Relaxed structures from a DFT study of a regular Zn-O bond near the interface of amorphous SiO2 on amorphous InGaZnO4

They can include metastable forms and reference structures, such as a clean host or a free molecule. Learned potentials proposed many of the starting structures, and made any amorphous part.

A reaction's end (Ga20H2In20O150Si35Zn20), relaxed in HSE06:
247
Lattice="11 0 0 0 11 0 0 0 26.3236" pbc="T T T"
Si 9.315 10.09 0.082
O 7.625 9.976 0.164
O 9.755 0.562 0.398
O 6.718 1.908 0.404
O 1.557 7.506 0.514
Zn 8.845 2.165 0.58
O 4.65 3.771 0.55
Zn 0.435 5.817 0.584
Ga 6.278 0.167 0.708
O 2.174 2.516 0.713
O 2.155 10.47 0.805
In 5.394 5.809 0.906
O 9.528 6.062 0.983
O 6.649 7.466 1.103
O 9.997 9.056 1.156
In 8.616 7.615 1.862
Ga 0.931 8.727 1.913
Zn 2.996 3.886 1.972
In 1.909 1.019 2.189
O 9.05 3.234 2.171
O 1.047 4.742 2.183
O 6.044 10.786 2.467
O 4.319 5.417 2.665
Zn 4.612 9.395 2.732
O 2.719 8.475 2.839
Ga 10.688 3.616 2.856
O 10.974 7.493 3.082
O 0.748 10.264 3.108
O 5.989 2.843 3.184
O 0.437 2.011 3.297
O 3.509 10.947 3.347
O 3.12 2.542 3.432
Zn 7.853 2.503 3.456
O 8.163 8.562 3.641
Zn 3.661 7 3.749
Ga 5.546 4.514 3.79
Zn 7.409 10.312 3.844
O 7.01 5.616 3.916
Zn 0.8 5.912 3.896
In 5.033 1.208 4.011
O 8.55 0.852 4.23
Ga 2.234 9.863 4.156
O 5.138 8.22 4.267
O 10.355 4.53 4.49
In 10.633 0.629 4.64
Zn 6.839 7.405 4.843
In 9.949 8.174 4.765
O 2.415 6.144 4.934
Ga 2.551 2.209 5.164
O 6.163 10.897 5.26
O 1.73 0.566 5.387
In 8.409 4.952 5.366
O 4.755 4.583 5.451
O 7.294 3.178 5.586
O 2.621 9.022 5.706
O 10.541 9.851 5.705
O 8.588 6.965 5.812
O 4.247 1.884 5.895
Zn 5.06 9.324 5.975
O 0.185 7.026 6.097
O 1.862 3.567 6.247
In 7.926 1.266 6.349
O 10.104 1.872 6.295
Zn 10.867 3.665 6.324
Ga 3.144 4.984 6.284
Ga 1.887 7.536 6.515
Ga 5.643 3.536 6.736
O 6.232 7.964 6.962
In 1.994 10.495 7.246
O 9.445 4.8 7.275
O 2.988 6.386 7.445
O 8.173 10.529 7.445
Ga 10.012 6.636 7.5
Ga 4.496 0.984 7.637
O 6.122 1.849 7.595
Zn 10.038 9.838 7.584
O 4.244 10.162 7.557
O 6.583 4.921 7.675
O 3.986 3.897 7.892
Ga 7.527 8.867 7.887
O 2.735 1.271 8.163
O 9.216 8.137 8.246
O 1.584 8.631 8.177
Zn 10.355 1.666 8.328
O 8.479 2.241 8.434
Zn 5.702 6.64 8.388
O 0.309 10.992 8.439
Ga 2.386 3.028 8.451
Ga 7.961 4.041 8.592
O 0.554 3.266 8.731
O 0.361 6.173 8.778
Ga 6.798 1.5 9.39
In 2.29 6.979 9.396
O 4.352 7.65 9.495
O 6.845 9.138 9.592
O 5.02 0.726 9.666
Ga 10.781 4.69 9.652
In 4.747 9.632 9.702
Zn 4.82 4.095 9.815
O 6.616 3.317 9.92
O 8.947 4.896 9.918
Zn 0.917 9.652 9.981
O 3.111 3.024 10.243
O 6.301 6.15 10.425
O 3.496 5.567 10.56
O 2.855 10.132 10.738
O 7.659 0.737 10.82
O 10.302 10.358 10.848
In 8.341 9.712 10.891
In 3.156 1.129 10.999
O 1.389 8.002 11.089
Ga 7.938 5.844 11.209
O 0.533 4.976 11.318
Ga 4.784 6.742 11.308
O 9.775 2.509 11.438
Zn 2.369 4.292 11.516
O 8.989 7.269 11.67
In 7.747 2.662 11.801
Ga 10.593 0.899 11.852
O 1.29 1.587 11.99
O 4.751 8.492 12.056
O 5.733 2.505 12.347
In 0.134 6.91 12.345
Zn 10.57 3.842 12.616
O 7.609 4.636 12.564
In 2.7 8.917 12.722
O 7.574 9.492 12.801
O 3.623 1.144 13.064
O 4.578 5.715 13.064
O 9.938 0.043 13.416
O 2.469 4.176 13.447
O 2.202 6.862 13.378
Si 5.133 1.548 13.537
Zn 8.514 7.907 13.521
Ga 5.76 9.203 13.519
O 5.94 0.14 13.664
O 10.253 5.5 13.653
O 10.406 8.384 13.696
Zn 7.92 0.204 13.751
O 1.376 10.124 13.753
In 5.975 4.234 13.882
Si 3.131 5.627 13.887
In 1.924 2.071 13.992
O 8.243 2.1 14.001
O 10.874 2.689 14.144
Si 10.844 9.873 14.147
O 6.677 7.785 14.406
O 4.095 9.23 14.507
O 5.137 2.554 14.772
Si 9.482 2.548 14.97
Si 9.769 5.454 15.193
O 8.667 6.644 15.415
O 9.104 4.024 15.533
O 6.365 5.323 15.508
O 3.429 5.642 15.475
Si 7.021 6.744 15.618
O 10.369 10.021 15.706
O 2.124 2.013 15.963
O 0.042 5.69 16.139
Si 4.071 9.7 16.071
O 9.735 1.544 16.206
O 5.393 10.601 16.282
O 2.761 10.523 16.501
O 7.906 10.78 16.476
Si 9.514 0.009 16.651
Si 3.601 5.124 17.004
O 6.664 7.405 17.044
Si 2.484 1.005 17.132
O 4.404 3.748 17.065
O 4.233 8.461 17.077
Si 6.52 0.196 17.248
O 6.319 1.793 17.403
O 2.104 4.961 17.62
Si 0.589 5.519 17.633
Si 4.968 2.535 17.938
Si 5.268 7.507 17.86
O 3.796 1.425 18.003
O 4.461 6.122 17.951
O 1.284 0.927 18.209
O 9.94 10.765 18.178
O 0.578 7.007 18.279
O 10.607 4.555 18.491
O 6.473 10.544 18.727
Si 10.938 0.711 19.039
O 10.103 2.074 19.274
O 5.729 8.091 19.308
O 5.352 3.097 19.414
H 8.351 6.837 19.625
O 2.606 8.125 19.598
Si 1.168 7.392 19.715
Si 10.351 3.582 19.753
H 8.847 7.346 19.846
Si 5.871 9.611 19.89
O 4.349 9.973 20.329
O 0.29 0.037 20.454
O 3.121 3.997 20.452
O 0.18 8.405 20.495
O 1.367 6.039 20.56
O 0.653 3.535 20.694
Si 4.704 3.848 20.668
O 9.11 4.096 20.679
O 5.255 5.361 20.862
Si 3.339 8.838 20.859
Si 1.78 4.586 21.096
O 6.732 9.775 21.236
Si 0.621 9.732 21.325
O 4.055 7.668 21.736
O 2.189 9.592 21.707
O 4.977 3.007 22.018
Si 5.013 6.411 22.064
Si 8.825 3.966 22.264
O 6.477 6.959 22.416
O 7.549 3.029 22.532
O 1.918 4.742 22.69
O 10.835 9.818 22.711
O 8.903 8.042 22.829
Si 6.765 10.364 22.76
O 6.085 0.828 22.861
Si 6.119 2.425 22.989
O 10.158 3.434 23
O 8.54 5.415 22.984
O 8.345 10.607 23.07
Si 7.859 6.882 23.2
O 4.368 5.578 23.323
Si 9.438 9.476 23.394
O 6.112 9.363 23.82
Si 2.92 5.08 23.892
O 5.785 2.879 24.511
Si 10.566 3.467 24.57
O 2.366 6.364 24.724
O 0.734 2.385 24.824
O 2.966 3.716 24.78
O 7.588 6.921 24.807
O 9.69 9.424 24.978
O 2.98 0.943 25.094
O 2.831 9.104 25.068
O 10.887 4.958 25.163
O 9.135 3.2 25.322
Si 2.246 2.387 25.419
In 8.698 5.284 25.633
In 6.192 8.459 25.613
Si 2.754 7.598 25.703
Si 3.167 10.502 25.869
Si 5.951 3.223 26.08
O 4.306 7.298 26.179
O 6.873 4.564 26.3
O 4.772 10.331 26.313

A reaction's end (Ga20H2In20O150Si35Zn20), relaxed in HSE06:
247
Lattice="11 0 0 0 11 0 0 0 26.3236" pbc="T T T"
Si 9.302 10.088 0.082
O 4.715 10.317 0.055
O 7.612 9.976 0.163
O 9.743 0.559 0.402
O 6.692 1.899 0.383
O 4.628 3.774 0.542
O 1.555 7.485 0.515
Zn 8.815 2.15 0.583
Zn 0.45 5.804 0.574
Ga 6.25 0.161 0.698
O 2.146 2.497 0.703
O 2.07 10.439 0.787
In 5.401 5.8 0.936
O 9.553 6.034 1.025
O 6.7 7.425 1.102
O 9.994 9.051 1.144
In 8.659 7.599 1.907
Ga 0.908 8.751 1.888
Zn 2.977 3.882 1.956
In 1.852 1.015 2.173
O 9.023 3.236 2.16
O 1.037 4.742 2.182
O 6.025 10.811 2.459
O 4.29 5.419 2.662
Zn 4.568 9.423 2.68
O 2.655 8.489 2.826
Ga 10.655 3.636 2.85
O 10.92 7.515 3.079
O 0.7 10.287 3.101
O 5.963 2.868 3.173
O 0.409 2.034 3.299
O 3.461 10.956 3.3
O 3.095 2.546 3.407
Zn 7.824 2.523 3.456
O 8.15 8.597 3.645
Zn 3.615 7.014 3.714
Ga 5.526 4.534 3.794
O 6.99 5.641 3.897
Zn 0.766 5.933 3.876
Zn 7.36 10.332 3.863
In 4.984 1.227 3.969
Ga 2.192 9.882 4.144
O 8.516 0.872 4.242
O 5.095 8.231 4.183
O 10.315 4.566 4.473
In 10.604 0.643 4.635
Zn 6.792 7.432 4.806
In 9.928 8.206 4.784
O 2.377 6.174 4.92
Ga 2.512 2.237 5.136
O 6.067 10.899 5.228
O 1.719 0.581 5.356
O 4.73 4.632 5.449
In 8.38 5.003 5.374
O 7.266 3.225 5.57
O 2.615 9.032 5.687
O 10.625 9.856 5.708
O 8.548 7.016 5.815
O 4.217 1.933 5.855
Zn 4.965 9.327 5.905
O 0.154 7.043 6.114
O 1.825 3.598 6.206
O 10.103 1.905 6.279
Zn 10.84 3.706 6.308
Ga 3.104 5.004 6.265
In 7.927 1.336 6.351
Ga 1.861 7.556 6.501
Ga 5.612 3.572 6.723
O 6.164 7.953 6.85
In 1.934 10.516 7.22
O 9.425 4.841 7.275
O 8.187 10.504 7.259
O 2.935 6.391 7.438
Ga 10.001 6.663 7.532
O 4.192 10.186 7.511
Ga 4.447 1.006 7.561
O 6.078 1.871 7.559
Zn 10.026 9.854 7.567
O 6.565 4.957 7.66
Ga 7.491 8.869 7.716
O 3.951 3.915 7.88
O 2.693 1.297 8.097
O 9.168 8.169 8.235
O 1.566 8.65 8.176
Zn 10.33 1.703 8.32
O 0.269 0.02 8.434
O 8.443 2.278 8.378
Zn 5.699 6.66 8.354
Ga 2.362 3.037 8.456
Ga 7.931 4.071 8.6
O 0.535 3.293 8.722
O 0.331 6.204 8.822
Ga 6.688 1.575 9.359
In 2.284 6.988 9.395
O 6.77 9.211 9.381
O 4.357 7.633 9.458
O 4.952 0.754 9.634
In 4.688 9.642 9.6
Ga 10.767 4.7 9.669
Zn 4.778 4.107 9.798
O 6.569 3.365 9.902
O 8.94 4.863 9.937
Zn 0.905 9.636 9.972
O 3.083 3.014 10.242
O 6.346 6.188 10.463
O 3.494 5.563 10.564
In 8.277 9.81 10.647
O 7.639 0.789 10.683
O 2.83 10.124 10.68
O 10.27 10.319 10.823
In 3.17 1.11 11.002
O 1.385 7.975 11.107
O 0.524 4.93 11.345
Ga 7.955 5.8 11.269
Ga 4.797 6.729 11.29
O 9.787 2.425 11.46
Zn 2.37 4.281 11.528
O 9.082 7.155 11.72
Ga 10.621 0.823 11.873
In 7.766 2.55 11.852
O 1.311 1.54 12.01
O 4.647 8.431 12.056
O 5.738 2.458 12.327
In 0.121 6.86 12.365
O 7.349 9.367 12.379
Zn 10.574 3.766 12.615
O 7.635 4.535 12.577
In 2.684 8.853 12.72
O 3.648 1.097 13.069
O 4.588 5.668 13.072
O 2.191 6.803 13.4
Zn 8.529 8.205 13.357
Ga 5.774 9.171 13.412
O 10.047 10.974 13.433
Si 5.17 1.49 13.527
O 2.485 4.136 13.462
O 5.989 0.097 13.622
O 10.237 5.421 13.703
In 5.967 4.187 13.846
O 10.448 8.308 13.787
O 1.444 10.039 13.824
Si 3.144 5.587 13.894
O 8.277 1.937 14.034
In 1.954 2.029 14
Zn 7.961 10.965 13.993
O 10.892 2.651 14.174
O 6.75 7.643 14.244
Si 10.902 9.812 14.211
O 4.219 9.2 14.541
O 5.175 2.504 14.762
H 8.22 9.564 14.752
Si 9.504 2.421 14.988
Si 9.859 5.274 15.233
O 6.534 5.247 15.467
O 3.476 5.636 15.481
Si 6.971 6.736 15.546
O 9.116 3.909 15.584
O 8.759 6.578 15.673
O 10.484 9.952 15.793
O 2.179 2.109 15.972
H 9.24 7.361 15.989
Si 4.19 9.758 16.07
O 9.804 1.45 16.238
O 0.101 5.607 16.173
O 5.547 10.604 16.33
O 2.888 10.634 16.421
Si 9.631 10.931 16.765
O 6.62 7.464 16.928
O 8.035 10.728 16.889
Si 3.663 5.143 17.013
Si 2.592 1.082 17.11
O 4.522 3.803 17.061
O 4.227 8.555 17.144
Si 6.587 0.227 17.384
O 6.431 1.841 17.425
O 2.179 4.965 17.659
Si 0.65 5.46 17.68
Si 5.076 2.583 17.934
O 4.504 6.174 17.941
Si 5.28 7.575 17.852
O 3.909 1.478 17.973
O 1.438 1.002 18.234
O 10.21 10.668 18.241
O 0.544 6.96 18.295
O 10.682 4.468 18.507
O 6.339 10.681 18.884
Si 0.127 0.69 19.081
O 10.197 1.994 19.312
O 5.813 8.129 19.282
O 5.405 3.133 19.425
O 2.571 8.056 19.64
Si 1.109 7.372 19.742
Si 10.419 3.507 19.782
Si 5.828 9.619 19.962
O 3.171 4.118 20.439
O 4.294 9.883 20.411
O 0.53 0.043 20.495
O 0.137 8.422 20.491
O 1.256 6.015 20.593
O 0.724 3.482 20.724
Si 4.74 3.857 20.68
O 9.152 4.029 20.659
O 5.383 5.324 20.928
Si 3.309 8.726 20.924
Si 1.798 4.595 21.113
O 6.691 9.743 21.308
Si 0.645 9.704 21.364
O 4.048 7.548 21.75
O 2.17 9.417 21.829
O 4.938 2.966 22.011
Si 5.061 6.356 22.122
Si 8.818 3.943 22.239
O 7.521 3.031 22.502
O 6.479 6.993 22.491
O 1.952 4.749 22.7
O 10.795 9.87 22.699
O 8.915 8.048 22.824
Si 6.73 10.358 22.818
O 6.06 0.826 22.897
O 8.552 5.416 22.897
Si 6.098 2.424 22.989
O 10.137 3.409 23
O 8.309 10.605 23.116
Si 7.898 6.867 23.204
O 4.416 5.514 23.372
Si 9.422 9.485 23.402
Si 2.95 5.04 23.916
O 6.068 9.378 23.891
O 5.776 2.905 24.502
Si 10.544 3.45 24.568
O 0.709 2.362 24.816
O 2.962 3.66 24.771
O 2.403 6.317 24.759
O 7.657 6.891 24.815
O 9.688 9.421 24.981
O 2.947 0.903 25.095
O 2.827 9.07 25.073
O 10.874 4.939 25.161
O 9.115 3.188 25.323
Si 2.22 2.349 25.413
In 6.23 8.416 25.638
In 8.701 5.26 25.695
Si 2.766 7.571 25.723
Si 3.127 10.469 25.883
Si 5.93 3.223 26.077
O 4.321 7.295 26.211
O 6.862 4.553 26.318

A reaction's end (Ga20H2In20O150Si35Zn20), relaxed in r2SCAN:
247
Lattice="11 0 0 0 11 0 0 0 26.3236" pbc="T T T"
Si 9.324 10.086 0.11
O 4.763 10.298 0.054
O 7.632 9.971 0.175
O 6.728 1.894 0.408
O 9.767 0.558 0.453
O 1.555 7.479 0.517
Zn 8.844 2.156 0.621
O 4.649 3.753 0.571
Zn 0.456 5.785 0.591
Ga 6.288 0.158 0.732
O 2.171 2.513 0.729
O 2.112 10.438 0.811
In 5.411 5.799 0.929
O 9.55 6.029 0.992
O 6.652 7.47 1.151
O 10.007 9.039 1.174
In 8.641 7.574 1.908
Ga 0.926 8.721 1.906
Zn 3.003 3.886 1.982
In 1.902 1.01 2.199
O 9.042 3.244 2.195
O 1.065 4.738 2.199
O 6.064 10.783 2.494
O 4.311 5.408 2.679
Zn 4.628 9.378 2.709
O 2.719 8.459 2.833
Ga 10.691 3.62 2.87
O 10.962 7.478 3.087
O 0.741 10.249 3.137
O 6.006 2.846 3.166
O 0.447 2.018 3.321
O 3.519 10.933 3.326
O 3.142 2.541 3.444
Zn 7.864 2.493 3.49
Zn 3.671 6.995 3.748
O 8.168 8.55 3.681
Ga 5.563 4.514 3.789
O 7.024 5.632 3.916
Zn 0.805 5.912 3.912
Zn 7.411 10.29 3.872
In 5.042 1.208 4.011
O 8.561 0.829 4.24
Ga 2.253 9.848 4.154
O 5.144 8.219 4.261
O 10.368 4.533 4.509
In 10.648 0.614 4.659
In 9.967 8.182 4.795
O 2.427 6.138 4.935
Zn 6.839 7.406 4.882
Ga 2.567 2.216 5.176
O 6.166 10.887 5.282
O 1.76 0.565 5.392
In 8.405 4.942 5.387
O 4.775 4.587 5.452
O 7.296 3.151 5.576
O 2.66 9.011 5.706
O 10.585 9.844 5.769
O 4.269 1.895 5.918
O 8.602 6.962 5.86
Zn 5.037 9.312 5.973
O 0.202 7.001 6.101
O 10.118 1.865 6.311
O 1.875 3.565 6.277
Zn 10.879 3.659 6.337
Ga 3.166 4.986 6.288
In 7.933 1.239 6.365
Ga 1.903 7.53 6.515
Ga 5.642 3.507 6.737
O 6.22 7.937 6.942
O 9.457 4.773 7.292
In 2.003 10.49 7.252
O 3.03 6.395 7.444
Ga 10.011 6.625 7.506
O 8.175 10.5 7.474
O 6.145 1.829 7.613
Zn 10.046 9.826 7.645
O 4.252 10.144 7.573
Ga 4.516 0.965 7.665
O 6.604 4.911 7.654
O 4.013 3.909 7.902
Ga 7.523 8.825 7.888
O 2.753 1.268 8.199
O 1.576 8.619 8.173
Zn 10.371 1.662 8.343
O 9.223 8.121 8.288
Ga 2.403 3.039 8.449
Zn 5.664 6.602 8.362
O 8.5 2.22 8.453
O 0.327 10.998 8.462
Ga 7.969 4.027 8.6
O 0.565 3.252 8.746
O 0.368 6.154 8.776
Ga 6.832 1.462 9.409
In 2.287 6.964 9.4
O 4.356 7.626 9.488
O 6.845 9.079 9.599
O 5.041 0.709 9.685
Ga 10.778 4.675 9.66
In 4.764 9.607 9.74
Zn 4.848 4.108 9.842
O 6.631 3.295 9.923
O 8.944 4.906 9.925
Zn 0.931 9.649 9.978
O 3.137 3.04 10.245
O 6.269 6.085 10.422
O 3.473 5.561 10.579
O 2.845 10.118 10.732
O 10.314 10.328 10.843
O 7.679 0.691 10.855
In 8.367 9.617 10.897
In 3.148 1.126 10.962
O 1.384 8.005 11.085
Ga 7.92 5.844 11.213
O 0.532 4.974 11.324
Ga 4.772 6.73 11.316
O 9.768 2.526 11.408
Zn 2.361 4.267 11.527
O 8.957 7.3 11.655
Ga 10.572 0.9 11.806
In 7.736 2.663 11.806
O 1.272 1.601 11.948
O 4.759 8.499 12.034
O 5.707 2.508 12.345
In 0.136 6.909 12.344
Zn 10.565 3.841 12.611
O 7.608 4.646 12.584
In 2.692 8.935 12.719
O 7.572 9.472 12.819
O 3.601 1.108 13.046
O 4.565 5.72 13.074
O 9.921 0.063 13.39
O 2.184 6.868 13.387
Si 5.104 1.535 13.53
O 2.448 4.169 13.457
Zn 8.505 7.892 13.546
Ga 5.753 9.198 13.519
O 5.927 0.132 13.65
O 10.23 5.505 13.643
Zn 7.906 0.211 13.688
O 10.4 8.397 13.681
O 1.364 10.17 13.746
In 5.954 4.22 13.892
Si 3.111 5.624 13.892
In 1.894 2.028 13.974
O 8.209 2.103 13.998
O 10.85 2.688 14.138
Si 10.827 9.895 14.127
O 6.635 7.753 14.393
O 4.072 9.217 14.498
O 5.092 2.532 14.777
Si 9.455 2.549 14.966
Si 9.748 5.456 15.186
O 8.644 6.652 15.407
O 9.076 4.029 15.526
O 6.349 5.298 15.534
O 3.413 5.645 15.482
Si 6.99 6.732 15.619
O 10.357 10.034 15.689
O 2.111 2.031 15.953
O 0.025 5.686 16.134
Si 4.044 9.693 16.066
O 9.705 1.551 16.209
O 5.374 10.588 16.272
O 2.734 10.526 16.485
O 7.889 10.756 16.474
Si 9.493 0.008 16.644
Si 3.583 5.114 17.009
O 6.633 7.41 17.04
Si 2.467 1.013 17.12
O 4.396 3.742 17.061
O 4.196 8.457 17.084
Si 6.503 0.181 17.24
O 6.311 1.782 17.386
O 2.084 4.939 17.625
Si 0.571 5.508 17.631
Si 4.962 2.525 17.93
Si 5.239 7.504 17.866
O 3.785 1.416 17.995
O 4.437 6.113 17.966
O 1.262 0.947 18.196
O 9.928 10.759 18.172
O 0.566 6.996 18.281
O 10.584 4.547 18.492
O 6.448 10.537 18.727
Si 10.922 0.711 19.034
O 10.073 2.066 19.285
O 5.707 8.081 19.317
O 5.356 3.085 19.409
O 2.599 8.108 19.606
Si 1.153 7.382 19.72
Si 10.341 3.575 19.762
H 8.278 6.826 19.764
Si 5.855 9.604 19.898
H 8.815 7.297 19.971
O 4.333 9.969 20.342
O 0.294 0.033 20.444
O 3.126 4.013 20.424
O 0.162 8.399 20.496
O 1.341 6.031 20.576
O 0.658 3.515 20.686
Si 4.707 3.847 20.659
O 9.113 4.103 20.703
O 5.273 5.358 20.861
Si 3.328 8.823 20.871
Si 1.78 4.574 21.09
O 6.721 9.761 21.248
Si 0.607 9.729 21.326
O 4.052 7.654 21.749
O 2.174 9.572 21.721
O 4.961 3.008 22.018
Si 5.022 6.401 22.071
Si 8.825 3.958 22.287
O 6.487 6.957 22.424
O 7.538 3.027 22.544
O 1.935 4.707 22.688
O 10.816 9.835 22.709
Si 6.742 10.355 22.775
O 6.063 0.823 22.858
O 8.908 8.038 22.858
Si 6.102 2.421 22.994
O 10.159 3.412 23.015
O 8.546 5.404 23.033
O 8.32 10.601 23.101
Si 7.859 6.88 23.228
O 4.386 5.557 23.332
Si 9.432 9.482 23.415
O 6.077 9.357 23.837
Si 2.933 5.056 23.894
O 5.767 2.87 24.519
Si 10.576 3.429 24.587
O 2.37 6.345 24.719
O 0.749 2.344 24.826
O 2.978 3.696 24.79
O 7.581 6.923 24.837
O 9.71 9.439 24.997
O 3.003 0.923 25.128
O 2.839 9.083 25.078
O 10.913 4.922 25.177
O 9.144 3.16 25.342
Si 2.258 2.369 25.434
In 8.71 5.262 25.632
In 6.188 8.454 25.642
Si 2.757 7.571 25.709
Si 3.161 10.474 25.897
Si 5.949 3.208 26.09
O 4.311 7.277 26.191
O 6.88 4.548 26.306

A reaction's end (Ga20H2In20O150Si35Zn20), relaxed in r2SCAN:
247
Lattice="11 0 0 0 11 0 0 0 26.3236" pbc="T T T"
O 4.764 10.307 0.047
Si 9.326 10.096 0.103
O 7.634 9.981 0.168
O 9.769 0.567 0.446
O 6.73 1.905 0.4
O 1.557 7.489 0.51
Zn 8.846 2.166 0.613
O 4.651 3.763 0.563
Zn 0.458 5.795 0.584
Ga 6.29 0.168 0.725
O 2.172 2.522 0.722
O 2.114 10.448 0.803
In 5.413 5.809 0.922
O 9.552 6.037 0.986
O 6.654 7.48 1.145
O 10.009 9.048 1.167
In 8.643 7.583 1.901
Ga 0.928 8.731 1.898
Zn 3.005 3.895 1.975
In 1.904 1.02 2.191
O 9.045 3.253 2.188
O 1.068 4.747 2.192
O 6.066 10.793 2.486
O 4.313 5.418 2.671
Zn 4.63 9.388 2.702
O 2.721 8.469 2.825
Ga 10.693 3.629 2.864
O 10.964 7.488 3.08
O 0.743 10.259 3.13
O 6.008 2.856 3.158
O 0.45 2.028 3.315
O 3.521 10.943 3.318
O 3.144 2.551 3.436
Zn 7.866 2.502 3.483
Zn 3.673 7.004 3.741
O 8.17 8.559 3.674
Ga 5.565 4.524 3.782
O 7.027 5.642 3.909
Zn 0.807 5.922 3.905
Zn 7.413 10.3 3.865
In 5.044 1.217 4.003
Ga 2.255 9.857 4.146
O 8.563 0.838 4.232
O 5.146 8.228 4.253
O 10.37 4.543 4.501
In 10.65 0.623 4.652
In 9.969 8.192 4.787
O 2.429 6.148 4.928
Zn 6.841 7.415 4.874
Ga 2.568 2.226 5.168
O 6.168 10.896 5.275
O 1.762 0.574 5.385
O 4.777 4.596 5.445
In 8.408 4.952 5.38
O 7.299 3.161 5.568
O 2.662 9.021 5.698
O 10.588 9.854 5.762
O 4.27 1.905 5.91
O 8.604 6.971 5.852
Zn 5.038 9.322 5.965
O 0.204 7.01 6.094
O 10.12 1.875 6.304
O 1.877 3.575 6.269
Zn 10.88 3.669 6.33
Ga 3.168 4.996 6.28
In 7.935 1.249 6.357
Ga 1.905 7.539 6.508
Ga 5.644 3.517 6.729
O 6.222 7.947 6.935
In 2.005 10.499 7.244
O 9.459 4.782 7.285
O 3.031 6.404 7.437
Ga 10.013 6.634 7.498
O 8.177 10.509 7.467
O 6.147 1.838 7.605
O 6.605 4.921 7.647
Zn 10.048 9.836 7.638
O 4.253 10.154 7.565
Ga 4.518 0.975 7.656
O 4.015 3.918 7.894
Ga 7.525 8.835 7.88
O 2.755 1.277 8.191
O 1.578 8.629 8.165
Zn 10.373 1.671 8.336
O 9.224 8.13 8.281
O 8.502 2.23 8.445
Ga 2.405 3.049 8.44
Zn 5.667 6.612 8.355
O 0.329 0.007 8.455
Ga 7.971 4.037 8.593
O 0.567 3.262 8.737
O 0.37 6.164 8.768
Ga 6.834 1.471 9.401
In 2.289 6.973 9.392
O 4.358 7.635 9.481
O 6.847 9.088 9.592
O 5.043 0.719 9.677
Ga 10.78 4.684 9.652
In 4.766 9.617 9.732
Zn 4.849 4.117 9.833
O 6.633 3.304 9.915
O 8.946 4.915 9.918
Zn 0.933 9.659 9.97
O 3.138 3.049 10.236
O 6.272 6.096 10.415
O 3.476 5.571 10.572
O 2.848 10.127 10.724
O 7.681 0.701 10.847
O 10.316 10.337 10.835
In 8.369 9.627 10.889
In 3.15 1.135 10.954
O 1.387 8.015 11.078
Ga 7.923 5.854 11.206
O 0.535 4.983 11.316
Ga 4.774 6.739 11.308
O 9.77 2.535 11.4
Zn 2.364 4.277 11.52
O 8.96 7.309 11.648
Ga 10.574 0.909 11.798
In 7.738 2.672 11.799
O 1.274 1.609 11.94
O 4.761 8.509 12.027
O 5.71 2.517 12.337
In 0.139 6.918 12.336
Zn 10.568 3.85 12.603
O 7.611 4.655 12.576
In 2.695 8.945 12.712
O 7.575 9.481 12.812
O 3.603 1.117 13.038
O 4.567 5.729 13.067
O 9.923 0.072 13.382
O 2.451 4.178 13.449
O 2.186 6.877 13.379
Si 5.106 1.544 13.522
Zn 8.508 7.901 13.539
Ga 5.755 9.207 13.511
O 5.929 0.141 13.642
O 10.233 5.514 13.634
Zn 7.908 0.22 13.682
O 10.402 8.406 13.674
O 1.366 10.18 13.739
In 5.956 4.229 13.884
Si 3.113 5.633 13.884
In 1.896 2.036 13.966
O 8.211 2.112 13.99
O 10.852 2.696 14.13
Si 10.829 9.904 14.12
O 6.637 7.762 14.385
O 4.075 9.226 14.492
O 5.095 2.541 14.769
Si 9.457 2.558 14.958
Si 9.751 5.465 15.178
O 8.647 6.661 15.399
O 9.078 4.038 15.517
O 6.351 5.307 15.527
O 3.416 5.654 15.475
Si 6.992 6.741 15.611
O 10.359 10.043 15.681
O 2.112 2.039 15.945
O 0.028 5.695 16.126
Si 4.047 9.702 16.059
O 9.708 1.56 16.201
O 5.376 10.599 16.264
O 2.736 10.534 16.479
O 7.891 10.767 16.466
Si 9.495 0.017 16.636
Si 3.586 5.124 17.001
O 6.637 7.418 17.032
Si 2.469 1.021 17.113
O 4.396 3.751 17.054
O 4.201 8.467 17.077
Si 6.505 0.191 17.232
O 6.313 1.792 17.38
O 2.087 4.951 17.618
Si 0.573 5.518 17.624
Si 4.963 2.534 17.923
Si 5.243 7.513 17.859
O 3.787 1.425 17.988
O 4.441 6.122 17.958
O 1.264 0.956 18.189
O 9.929 10.768 18.164
O 0.565 7.006 18.273
O 10.587 4.555 18.484
O 6.451 10.545 18.719
Si 10.924 0.721 19.026
O 10.074 2.076 19.277
O 5.711 8.089 19.309
O 5.356 3.095 19.402
O 2.599 8.114 19.598
Si 1.152 7.391 19.713
Si 10.344 3.584 19.754
H 8.291 6.834 19.753
Si 5.857 9.613 19.89
H 8.818 7.309 19.976
O 4.334 9.976 20.331
O 0.294 0.044 20.438
O 3.128 4.03 20.417
O 0.162 8.411 20.487
O 1.335 6.04 20.57
O 0.661 3.522 20.677
Si 4.709 3.858 20.652
O 9.116 4.114 20.695
O 5.28 5.367 20.855
Si 3.33 8.831 20.862
Si 1.78 4.585 21.083
O 6.721 9.771 21.24
Si 0.609 9.739 21.318
O 4.053 7.663 21.74
O 2.176 9.582 21.711
O 4.961 3.017 22.011
Si 5.025 6.411 22.064
Si 8.826 3.968 22.279
O 6.488 6.968 22.42
O 7.539 3.038 22.534
O 1.935 4.718 22.681
O 10.819 9.844 22.702
Si 6.744 10.365 22.767
O 6.065 0.833 22.851
O 8.911 8.048 22.85
Si 6.104 2.432 22.985
O 10.161 3.422 23.008
O 8.546 5.413 23.026
O 8.323 10.611 23.092
Si 7.861 6.89 23.222
O 4.387 5.566 23.323
Si 9.435 9.492 23.407
O 6.08 9.368 23.831
Si 2.933 5.066 23.887
O 5.77 2.881 24.511
Si 10.577 3.439 24.579
O 2.372 6.354 24.712
O 0.75 2.354 24.818
O 2.979 3.705 24.782
O 7.584 6.934 24.831
O 9.711 9.45 24.989
O 3.004 0.932 25.12
O 2.841 9.092 25.071
O 10.914 4.932 25.169
O 9.145 3.17 25.334
Si 2.259 2.378 25.427
In 8.713 5.272 25.625
In 6.19 8.464 25.636
Si 2.759 7.581 25.702
Si 3.163 10.483 25.89
Si 5.951 3.218 26.082
O 4.313 7.287 26.183
O 6.882 4.558 26.298
